Relaxed surfaces of ZnOH (Cmc21)

Miller indices refer to the conventional cell with roughly a = 3.2 Å, b = 25.4 Å, c = 3.0 Å. A slab's termination, or an adsorbate's site, needn't be the most stable one. Unless it was free, the lattice is the bulk crystal's, which may come from another functional.

A (010) slab (4 H, 4 O and 4 Zn atoms), relaxed in r2SCAN:
12
Lattice="3.0557 0 0 0 3.2318 0 0 0 24.8685" pbc="T T F"
H 1.521 0 6.964
Zn 3.048 0 7.753
O 3.048 1.616 8.896
Zn 1.511 1.616 10.11
O 1.489 0 11.214
H 2.247 0 11.822
H 0.719 0 13.046
O 3.017 0 13.655
Zn 3.039 1.616 14.758
O 1.52 1.616 15.973
Zn 1.52 0 17.115
H 3.049 0 17.905
